Relaxed structures: RhSi on CdS(10-10)

The contact is strained to fit the semiconductor's face, in one or more orientations, and the learned potential PET-MAD chose the terminations. DFT then relaxed each cell, with the semiconductor's middle held.

A periodic cell with two interfaces (Cd42Rh48S42Si48), relaxed in r2SCAN:
180
Lattice="0 6.7775 0 -12.511 0 0 -4.8884 -1.053 40.1155" pbc="T T T"
S -12.511 0.837 0.602
S -8.341 0.837 0.602
S -4.17 0.837 0.602
Cd -12.511 3.392 0.602
Cd -8.341 3.392 0.602
Cd -4.17 3.392 0.602
Cd -12.511 0.003 3.01
Cd -8.341 0.003 3.01
Cd -4.17 0.003 3.01
S -12.511 4.226 3.01
S -8.341 4.226 3.01
S -4.17 4.226 3.01
S -10.426 0.837 4.214
S -6.255 0.837 4.214
S -2.085 0.837 4.214
Cd -10.426 3.392 4.214
Cd -6.255 3.392 4.214
Cd -2.085 3.392 4.214
Cd -10.358 -0.007 6.602
Cd -2.15 -0.008 6.611
S -10.395 4.223 6.626
S -6.227 4.244 6.595
S -2.132 4.221 6.607
Cd -6.239 0.027 6.655
S -12.502 0.855 7.651
Cd -4.192 3.349 7.841
Cd -12.531 3.397 7.752
Cd -8.287 3.398 7.8
S -8.334 0.847 7.885
S -4.166 0.799 7.93
Cd -12.499 0.012 10.008
S -12.618 4.25 10.138
S -4.216 4.162 10.242
S -8.183 4.284 10.193
Cd -8.376 0.037 10.336
Cd -4.042 -0.098 10.371
Cd -10.412 3.619 11.142
S -10.554 1.029 11.331
S -6.216 0.814 11.45
S -1.891 0.767 11.419
Cd -2.122 3.303 11.488
Cd -6.215 3.467 11.725
Si -11.303 1.332 13.549
Rh -7.151 0.241 13.654
Rh -13.524 0.267 13.679
Rh -4.012 3.674 13.698
Si -8.221 4.801 13.741
Si -5.021 1.396 13.783
Rh -10.284 3.672 13.845
Si -1.931 4.807 13.796
Si -11.918 5.364 14.341
Si -8.76 1.909 14.515
Si -2.511 1.965 14.546
Rh -6.651 3.046 14.527
Si -5.65 5.319 14.459
Rh -9.793 -0.331 14.626
Rh -12.879 3.026 14.553
Rh -3.577 -0.332 14.654
Si -12.869 0.952 16.011
Si -6.623 0.97 16.042
Rh -13.807 5.444 16.028
Rh -7.529 5.451 16.019
Rh -10.699 2.004 16.064
Rh -4.459 2.06 16.091
Si -9.734 4.374 16.097
Si -3.507 4.355 16.068
Si -9.154 0.355 16.917
Si -2.892 0.365 16.924
Si -12.263 3.734 16.875
Si -6.021 3.761 16.938
Rh -14.418 2.699 16.959
Rh -8.155 2.707 16.962
Rh -11.295 6.072 16.995
Rh -5.051 6.088 17.027
Rh -13.474 0.336 18.419
Rh -7.235 0.333 18.423
Si -11.284 1.418 18.443
Rh -10.333 3.72 18.435
Rh -4.07 3.717 18.448
Si -14.398 4.81 18.44
Si -5.031 1.411 18.471
Si -8.15 4.806 18.461
Si -8.761 2.019 19.317
Si -2.5 2.01 19.323
Rh -12.875 3.073 19.346
Si -11.891 5.393 19.305
Si -5.635 5.394 19.326
Rh -9.752 -0.31 19.368
Rh -3.489 -0.314 19.37
Rh -6.618 3.076 19.364
Si -12.888 0.968 20.835
Si -6.634 0.958 20.848
Rh -4.445 2.043 20.827
Rh -10.698 2.055 20.816
Si -3.504 4.343 20.843
Si -9.763 4.353 20.843
Rh -13.818 5.439 20.804
Rh -7.572 5.432 20.823
Si -9.15 0.367 21.703
Si -2.896 0.366 21.699
Rh -14.422 2.683 21.746
Rh -8.166 2.687 21.749
Si -6.026 3.738 21.725
Si -12.281 3.754 21.703
Rh -11.296 6.078 21.742
Rh -5.041 6.056 21.739
Rh -13.454 0.33 23.202
Rh -7.206 0.325 23.2
Si -11.286 1.433 23.211
Si -5.024 1.416 23.233
Rh -10.329 3.733 23.21
Rh -4.081 3.718 23.222
Si -14.404 4.803 23.211
Si -8.134 4.796 23.249
Rh -9.729 -0.294 24.105
Rh -3.453 -0.292 24.073
Si -14.997 2.024 24.139
Si -8.745 2.03 24.116
Rh -12.87 3.122 24.102
Rh -6.613 3.072 24.139
Si -11.883 5.416 24.102
Si -5.634 5.386 24.086
Rh -10.738 2.046 25.549
Si -12.854 0.893 25.623
Rh -4.462 2.042 25.575
Si -9.741 4.284 25.611
Si -3.494 4.272 25.648
Rh -13.825 5.445 25.619
Rh -7.563 5.457 25.6
Si -6.604 0.931 25.697
Si -9.077 0.473 26.343
Si -15.366 0.437 26.384
Rh -4.946 6.069 26.361
Rh -14.32 2.607 26.486
Rh -8.095 2.687 26.491
Si -12.188 3.808 26.488
Rh -11.195 6.023 26.473
Si -5.907 3.813 26.643
Cd -13.263 5.908 28.437
Cd -9.103 5.66 28.595
S -13.044 3.241 28.656
S -8.894 3.141 28.787
S -5.112 3.324 28.847
Cd -4.94 5.899 29.049
Cd -15.351 2.392 29.547
Cd -10.983 2.232 29.842
S -11.198 -0.268 29.875
S -15.217 -0.129 29.926
S -7.135 -0.198 30.028
Cd -7.011 2.325 30.192
S -15.293 3.162 32.108
S -11.151 3.144 32.245
Cd -15.268 5.7 32.314
Cd -11.178 5.691 32.274
Cd -7.001 5.722 32.401
S -6.958 3.189 32.533
S -13.22 -0.198 33.516
S -9.123 -0.223 33.517
S -4.849 -0.216 33.492
Cd -9.127 2.318 33.522
Cd -4.764 2.34 33.491
Cd -13.26 2.366 33.451
S -13.229 3.173 35.902
S -9.059 3.173 35.902
S -4.888 3.173 35.902
Cd -13.229 5.728 35.902
Cd -9.059 5.728 35.902
Cd -4.888 5.728 35.902
S -15.314 -0.216 37.106
S -11.144 -0.216 37.106
S -6.974 -0.216 37.106
Cd -15.314 2.339 37.106
Cd -11.144 2.339 37.106
Cd -6.974 2.339 37.106
S -15.314 3.173 39.514
S -11.144 3.173 39.514
S -6.974 3.173 39.514
Cd -15.314 5.728 39.514
Cd -11.144 5.728 39.514
Cd -6.974 5.728 39.514
